Relaxed structures: I4/mmm WSi2(110) on P63/mcm Zr5Si3(0001)

3 cells of WSi2(110) on 1 of Zr5Si3(0001), with [3-3-1] along [11-20]; the film is strained by +2.4% and +1.8% in the plane and −0.5% along its normal. The learned potential PET-MAD placed the film on the substrate, for up to three pairs of terminations. DFT then relaxed up to 6 Å on each side of the interface, with the rest of the substrate held and the rest of the film rigid, and the same atoms of each slab alone.

The interface (51 Si, 18 W and 25 Zr atoms), relaxed in r2SCAN+rVV10:
94
Lattice="7.9853 0 0 -3.9926 6.9155 0 0 0 40.32" pbc="T T F"
Zr 3.993 2.313 7.238
Zr -0.004 4.614 7.238
Si 3.164 0.003 8.534
Si -1.582 2.743 8.537
Si 2.411 4.179 8.537
Zr 5.977 0.004 8.751
Zr 1.005 1.74 8.752
Zr -2.99 5.184 8.754
Zr 3.995 2.306 9.978
Zr -0.001 4.612 9.977
Zr 2.031 0 11.373
Si 4.878 -0.001 11.377
Zr 6.969 1.758 11.372
Si 1.555 2.692 11.375
Si -2.438 4.222 11.378
Zr 2.976 5.156 11.373
Zr 3.993 2.305 12.764
Zr 0 4.61 12.764
Si 3.107 0 14.152
Zr 5.958 0 14.152
Zr 1.014 1.756 14.152
Si -1.554 2.691 14.152
Si 2.439 4.225 14.152
Zr -2.979 5.16 14.152
Zr 3.981 2.31 15.585
Zr 0.005 4.661 15.587
Zr 1.979 0.047 16.869
Si 5.531 4.244 16.884
Zr 2.989 5.257 16.881
Si 4.816 0.041 16.995
Zr -1.03 1.79 16.988
Si 1.567 2.79 16.986
Zr 3.999 2.392 18.539
Zr -0.091 4.642 18.525
Si 3.082 0.081 19.442
Si 2.36 4.271 19.435
Zr 4.99 5.178 19.49
Zr 0.96 1.781 19.625
Zr 5.898 0.047 19.68
Si -1.55 2.709 19.722
Si 4.371 1.605 21.565
Si 0.375 3.885 21.586
W 3.05 3.847 21.825
Si 5.745 3.879 21.822
W -0.914 6.161 21.834
Si 4.34 6.309 21.8
W 7.037 1.583 21.986
Si 1.82 1.577 22.071
Si 1.699 6.165 22.11
W 1.062 0.39 24.107
Si 3.72 0.412 24.064
Si -0.264 2.74 24.09
W 5.047 2.736 24.078
Si 2.412 2.758 24.116
Si -1.597 5.028 24.07
W 1.056 5.01 24.144
Si 3.726 5.015 24.06
Si 6.373 0.44 24.161
Si 5.709 3.861 26.338
W -0.938 6.182 26.347
Si 1.722 1.558 26.358
Si 4.394 1.586 26.355
W 7.054 1.573 26.359
Si 0.392 3.88 26.388
W 3.06 3.876 26.36
Si 1.715 6.162 26.357
Si 4.393 6.181 26.372
W 1.059 0.413 28.606
Si 3.715 0.399 28.606
Si 6.392 0.429 28.607
Si -0.278 2.704 28.606
Si 2.4 2.734 28.607
W 5.051 2.718 28.606
Si -1.593 5.039 28.607
W 1.058 5.024 28.606
Si 3.715 5.009 28.606
W 7.049 1.568 30.8
W 3.056 3.873 30.8
W -0.936 6.179 30.8
Si 1.721 1.561 30.865
Si 4.392 1.576 30.867
Si 0.4 3.881 30.867
Si 5.714 3.866 30.865
Si 1.721 6.171 30.865
Si 4.392 6.186 30.867
W 1.065 0.416 32.971
W 5.057 2.721 32.971
W 1.065 5.027 32.971
Si 3.708 0.39 33.109
Si 6.402 0.442 33.116
Si -0.284 2.695 33.109
Si 2.409 2.747 33.116
Si 3.708 5 33.109
Si -1.583 5.052 33.116

The slab of P63/mcm Zr5Si3(0001) alone (15 Si and 25 Zr atoms), relaxed in r2SCAN+rVV10:
40
Lattice="7.9853 0 0 -3.9926 6.9155 0 0 0 25.6" pbc="T T F"
Zr 3.993 2.313 6.62
Zr -0.004 4.614 6.621
Si 3.164 0.003 7.917
Si -1.582 2.743 7.92
Si 2.411 4.179 7.92
Zr 5.977 0.004 8.134
Zr 1.005 1.74 8.135
Zr -2.99 5.184 8.136
Zr 3.995 2.306 9.361
Zr -0.001 4.612 9.36
Zr 2.031 0 10.756
Si 4.878 -0.001 10.76
Zr 6.969 1.758 10.755
Si 1.555 2.692 10.758
Si -2.438 4.222 10.761
Zr 2.976 5.156 10.756
Zr 3.993 2.305 12.147
Zr 0 4.61 12.147
Si 3.107 0 13.535
Zr 5.958 0 13.535
Zr 1.014 1.756 13.535
Si -1.554 2.691 13.535
Si 2.439 4.225 13.535
Zr -2.979 5.16 13.535
Zr 4.001 2.306 14.937
Zr -0.003 4.618 14.937
Zr 2.04 0.005 16.305
Zr -1.015 1.77 16.304
Si 1.574 2.727 16.343
Si 5.55 4.209 16.335
Zr 2.996 5.188 16.304
Si 0.87 6.911 16.335
Zr 4.006 2.292 17.887
Zr -0.018 4.616 17.887
Zr 1.039 1.799 18.944
Si 2.467 4.274 19.033
Zr 5.028 5.103 18.956
Zr 1.905 6.906 18.956
Si 3.036 0 19.057
Si -1.517 2.629 19.056

The strained slab of I4/mmm WSi2(110) alone (36 Si and 18 W atoms), relaxed in r2SCAN+rVV10:
54
Lattice="7.9853 0 0 -3.9926 6.9155 0 0 0 25.6" pbc="T T F"
Si 1.669 1.568 7.142
Si 4.408 1.702 7.142
Si 5.662 3.873 7.142
Si 0.416 4.007 7.142
Si 1.669 6.178 7.142
Si -3.577 6.312 7.142
W 7.031 1.635 7.277
W 3.038 3.94 7.277
W -0.954 6.245 7.277
W 1.042 0.481 9.445
Si 3.695 0.467 9.4
Si 6.374 0.496 9.399
Si -0.298 2.772 9.4
Si 2.381 2.801 9.399
W 5.035 2.787 9.445
Si -1.612 5.106 9.399
W 1.042 5.092 9.445
Si 3.695 5.077 9.4
Si 1.704 1.627 11.674
Si 4.371 1.637 11.672
W 7.03 1.632 11.675
Si 0.379 3.943 11.672
W 3.037 3.937 11.675
Si 5.696 3.932 11.674
W -0.955 6.242 11.675
Si 1.704 6.237 11.674
Si 4.371 6.248 11.672
W 1.04 0.477 13.918
Si 3.696 0.463 13.917
Si 6.374 0.493 13.919
Si -0.297 2.768 13.917
Si 2.381 2.798 13.919
W 5.032 2.783 13.918
Si -1.612 5.104 13.919
W 1.04 5.088 13.918
Si 3.696 5.074 13.917
W 7.03 1.632 16.112
W 3.037 3.938 16.112
W -0.955 6.243 16.112
Si 1.702 1.625 16.176
Si 4.373 1.64 16.178
Si 0.381 3.945 16.178
Si 5.695 3.93 16.176
Si 1.702 6.235 16.176
Si 4.374 6.25 16.178
W 1.046 0.48 18.282
W 5.038 2.785 18.282
W 1.046 5.091 18.282
Si 3.689 0.454 18.42
Si 6.383 0.506 18.427
Si -0.303 2.759 18.42
Si 2.39 2.811 18.427
Si -1.602 5.117 18.427
Si 3.689 5.064 18.42

The interface (51 Si, 18 W and 25 Zr atoms), relaxed in r2SCAN+rVV10:
94
Lattice="7.9853 0 0 -3.9926 6.9155 0 0 0 38.4" pbc="T T F"
Si 3.064 0.002 6.558
Zr 5.979 0.002 6.572
Zr 1.004 1.743 6.571
Si -1.534 2.656 6.557
Si 2.459 4.262 6.559
Zr -2.991 5.181 6.571
Zr 3.994 2.306 7.678
Zr -0.003 4.612 7.676
Si 4.869 0.001 9.19
Si 1.558 2.699 9.19
Si -2.434 4.216 9.191
Zr 2.027 0.001 9.26
Zr -1.015 1.758 9.26
Zr 2.977 5.158 9.261
Zr 3.993 2.304 10.598
Zr 0 4.611 10.596
Si 3.107 0 12.001
Zr 5.958 0 12.001
Zr 1.014 1.756 12.001
Si -1.554 2.691 12.001
Si 2.439 4.225 12.001
Zr -2.979 5.16 12.001
Zr 3.993 2.305 13.389
Zr 0 4.61 13.389
Zr 6.974 1.748 14.725
Zr -1.973 6.913 14.726
Si 1.563 2.707 14.815
Si 5.543 4.225 14.803
Zr 3.003 5.201 14.761
Si 0.889 6.912 14.803
Zr 3.997 2.306 16.135
Zr 0 4.614 16.136
Si 6.412 2.723 17.49
Si 2.403 4.16 17.524
Si -0.845 6.913 17.493
Zr 0.944 1.632 17.68
Zr 4.942 5.256 17.708
Zr 2.082 6.906 17.706
Zr 3.983 2.299 18.782
Zr 0.001 4.595 18.782
Si 0.069 0.112 20.008
Si 1.411 2.434 20.392
W 2.735 0.14 20.521
Si 5.362 0.104 20.456
W -1.237 2.432 20.523
Si -2.581 4.689 20.454
W 2.775 4.795 20.535
Si 4.048 2.441 21.097
Si 0.105 4.717 21.097
Si 3.453 5.969 22.724
Si 6.152 1.315 22.772
W 0.796 1.367 22.802
Si 2.125 3.669 22.805
Si -1.927 5.979 22.771
Si 3.375 1.242 22.946
Si -0.602 3.539 22.946
W 4.818 3.72 22.9
W 0.822 6.027 22.9
Si 0.119 0.194 25.086
W 2.765 0.165 25.108
Si 5.45 0.181 25.143
W -1.229 2.471 25.108
Si 1.432 2.468 25.076
Si 4.113 2.506 25.116
Si -2.558 4.805 25.143
Si 0.124 4.809 25.116
W 2.773 4.792 25.067
W 0.777 1.336 27.353
Si 3.433 1.321 27.352
Si 6.111 1.351 27.354
Si -0.559 3.627 27.352
W 4.77 3.641 27.353
Si 2.118 3.657 27.354
W 0.777 5.946 27.353
Si 3.433 5.932 27.352
Si -1.874 5.962 27.354
W 2.775 0.185 29.547
W -1.218 2.491 29.547
W 2.775 4.796 29.547
Si 0.118 0.193 29.614
Si 5.433 0.178 29.612
Si 1.44 2.483 29.612
Si 4.111 2.498 29.614
Si -2.553 4.788 29.612
Si 0.118 4.804 29.614
W 0.783 1.339 31.718
W 4.776 3.644 31.718
W 0.783 5.949 31.718
Si 3.427 1.312 31.856
Si 6.121 1.365 31.863
Si -0.566 3.617 31.856
Si 2.128 3.67 31.863
Si 3.427 5.923 31.856
Si -1.865 5.975 31.863

The slab of P63/mcm Zr5Si3(0001) alone (15 Si and 25 Zr atoms), relaxed in r2SCAN+rVV10:
40
Lattice="7.9853 0 0 -3.9926 6.9155 0 0 0 25.6" pbc="T T F"
Si 3.064 0.002 6.622
Zr 5.979 0.002 6.636
Zr 1.004 1.743 6.636
Si -1.534 2.656 6.622
Si 2.459 4.262 6.623
Zr -2.991 5.181 6.635
Zr 3.994 2.306 7.742
Zr -0.003 4.612 7.741
Zr 2.027 0.001 9.325
Si 4.869 0.001 9.255
Zr -1.015 1.758 9.325
Si 1.558 2.699 9.254
Si -2.434 4.216 9.255
Zr 2.977 5.158 9.326
Zr 3.993 2.304 10.662
Zr 0 4.611 10.661
Si 3.107 0 12.066
Zr 5.958 0 12.066
Zr 1.014 1.756 12.066
Si -1.554 2.691 12.066
Si 2.439 4.225 12.066
Zr -2.979 5.16 12.066
Zr 3.993 2.305 13.454
Zr 0 4.61 13.454
Zr 2.045 0.004 14.845
Si 4.891 0.005 14.813
Zr -1.019 1.773 14.845
Si -2.441 4.238 14.813
Zr 2.991 5.181 14.825
Si 1.562 2.705 14.851
Zr 4.005 2.297 16.255
Zr -0.013 4.617 16.255
Zr 5.018 5.136 17.447
Zr 1.939 6.913 17.448
Zr 0.993 1.719 17.487
Si 2.41 4.173 17.702
Si 6.408 2.711 17.767
Si -0.856 6.904 17.766
Zr 3.939 2.308 19.001
Zr 0.03 4.565 19

The interface (51 Si, 18 W and 25 Zr atoms), relaxed in r2SCAN+rVV10:
94
Lattice="7.9853 0 0 -3.9926 6.9155 0 0 0 40.32" pbc="T T F"
Zr 3.992 2.314 7.007
Si 3.142 0.065 8.318
Si 6.36 2.692 8.322
Si 2.475 4.168 8.325
Zr 5.987 0.001 8.472
Zr 0.996 1.733 8.475
Zr -2.994 5.196 8.475
Zr -0.004 4.614 9.517
Zr 3.994 2.306 9.752
Zr 2.033 0.005 11.097
Zr 6.964 1.757 11.096
Si 1.536 2.708 11.074
Si -2.417 4.231 11.074
Zr 2.979 5.152 11.097
Si 0.88 6.893 11.073
Zr 3.993 2.305 12.478
Zr 0 4.61 12.478
Si 3.107 0 13.866
Zr 5.958 0 13.866
Zr 1.014 1.756 13.866
Si -1.554 2.691 13.866
Si 2.439 4.225 13.866
Zr -2.979 5.16 13.866
Zr 4.022 2.312 15.25
Zr 0.007 4.615 15.274
Si 4.918 0.006 16.641
Si 1.602 2.711 16.645
Zr 2.057 -0.001 16.654
Zr -0.986 1.765 16.655
Si -2.41 4.229 16.678
Zr 3.032 5.193 16.678
Zr 4.021 2.276 18.043
Zr 0.064 4.63 18.066
Si -1.565 2.733 19.324
Si 2.575 4.181 19.328
Zr 6.135 0.014 19.441
Zr 1.034 1.549 19.364
Zr -2.925 5.223 19.471
Si -0.709 6.91 19.451
Si 0.499 3.876 20.461
Zr 4.055 2.425 21.001
Si 0.014 0.126 21.679
W -1.206 2.474 21.948
W 2.576 0.087 22.023
W 2.583 4.836 21.957
Si 5.282 0.181 22.069
Si 1.496 2.38 22.098
Si 5.232 4.735 22.119
Si -0.188 4.896 22.272
Si 3.332 1.357 24.132
W 0.658 1.341 24.249
Si 5.989 1.369 24.183
Si 2.029 3.658 24.206
Si 3.314 5.965 24.191
Si -0.67 3.597 24.28
W 4.653 3.648 24.263
Si -2.039 5.96 24.276
W 0.678 5.973 24.278
Si 0.001 0.189 26.497
W 2.664 0.182 26.489
Si 5.32 0.184 26.501
W -1.338 2.483 26.501
Si 1.329 2.471 26.468
Si 3.987 2.487 26.496
Si -2.678 4.772 26.479
Si 0.002 4.8 26.511
W 2.657 4.794 26.489
W 0.662 1.331 28.739
Si 3.318 1.317 28.738
Si 5.996 1.347 28.74
Si -0.675 3.622 28.738
W 4.654 3.636 28.739
Si 2.003 3.652 28.74
W 0.662 5.942 28.739
Si 3.318 5.928 28.738
Si -1.99 5.957 28.74
W 2.66 0.181 30.933
W -1.333 2.486 30.933
W 2.66 4.792 30.933
Si 0.003 0.189 30.999
Si 5.317 0.174 30.998
Si 1.324 2.479 30.998
Si 3.996 2.494 30.999
Si -2.668 4.784 30.998
Si 0.003 4.799 30.999
W 0.668 1.334 33.103
W 4.66 3.639 33.103
W 0.668 5.945 33.103
Si 3.311 1.308 33.242
Si 6.005 1.36 33.248
Si -0.681 3.613 33.242
Si 2.013 3.665 33.248
Si 3.311 5.918 33.242
Si -1.98 5.971 33.248

The slab of P63/mcm Zr5Si3(0001) alone (15 Si and 25 Zr atoms), relaxed in r2SCAN+rVV10:
40
Lattice="7.9853 0 0 -3.9926 6.9155 0 0 0 26.88" pbc="T T F"
Zr 3.992 2.314 6.579
Si 3.142 0.065 7.89
Si 6.36 2.692 7.894
Si 2.475 4.168 7.897
Zr 5.987 0.001 8.044
Zr 0.996 1.733 8.047
Zr -2.994 5.196 8.047
Zr -0.004 4.614 9.089
Zr 3.994 2.306 9.324
Si 1.536 2.708 10.646
Si -2.417 4.231 10.646
Si 0.88 6.893 10.645
Zr 2.033 0.005 10.669
Zr 6.964 1.757 10.669
Zr 2.979 5.152 10.669
Zr 3.993 2.305 12.05
Zr 0 4.61 12.05
Si 3.107 0 13.438
Zr 5.958 0 13.438
Zr 1.014 1.756 13.438
Si -1.554 2.691 13.438
Si 2.439 4.225 13.438
Zr -2.979 5.16 13.438
Zr 3.996 2.303 14.836
Zr 0 4.622 14.843
Zr 2.041 0.004 16.223
Zr -1.013 1.772 16.217
Si 1.547 2.727 16.222
Si -2.413 4.23 16.214
Zr 2.995 5.172 16.22
Si 0.887 6.893 16.226
Zr 4 2.302 17.596
Zr 0.003 4.619 17.81
Zr 1 1.756 18.828
Zr -2.957 5.154 18.815
Zr 1.98 6.913 18.829
Si 6.396 2.671 19.037
Si 2.477 4.195 19.046
Si 3.102 0.052 19.053
Zr 4.01 2.31 20.314
